Relaxed point defects in Ca3Bi2Pd15 (P-6m2)

Each is one defect in a periodic cell, named by the atoms that it adds and removes. Nearby atoms may have rearranged, and its site needn't be the most stable one. Unless it was free, the lattice is the bulk crystal's, which may come from another functional.

One interstitial H atom (Bi4Ca6HPd30), relaxed in r2SCAN with the lattice free:
41
Lattice="2.8882 5.0025 0 2.8882 -5.0025 0 0 0 -23.8313" pbc="T T T"
Pd 2.89 -3.262 -23.79
Pd 1.552 -0.943 -23.79
Pd 4.229 -0.943 -23.79
Ca 2.89 1.619 -23.79
H 2.89 4.954 -23.79
Pd 2.89 -0.032 -21.365
Pd 1.461 2.444 -21.365
Pd 4.32 2.444 -21.365
Ca 2.89 4.954 -21.425
Ca 2.89 -1.716 -19.024
Pd 1.439 0.781 -19.01
Pd 4.342 0.781 -19.01
Pd 2.89 3.295 -19.01
Bi 2.89 1.619 -16.763
Pd 2.89 -3.413 -16.626
Pd 1.421 -0.868 -16.626
Pd 4.36 -0.868 -16.626
Pd 2.89 -0.05 -14.33
Pd 1.445 2.453 -14.33
Pd 4.335 2.453 -14.33
Bi 2.89 4.954 -14.051
Ca 2.89 -1.716 -11.875
Pd 1.52 0.827 -11.875
Pd 4.261 0.827 -11.875
Pd 2.89 3.202 -11.875
Bi 2.89 4.954 -9.698
Pd 2.89 -0.05 -9.419
Pd 1.445 2.453 -9.419
Pd 4.335 2.453 -9.419
Pd 2.89 -3.413 -7.123
Pd 1.421 -0.868 -7.123
Pd 4.36 -0.868 -7.123
Bi 2.89 1.619 -6.986
Ca 2.89 -1.716 -4.725
Pd 1.439 0.781 -4.74
Pd 4.342 0.781 -4.74
Pd 2.89 3.295 -4.74
Pd 2.89 -0.032 -2.385
Pd 1.461 2.444 -2.385
Pd 4.32 2.444 -2.385
Ca 2.89 4.954 -2.324
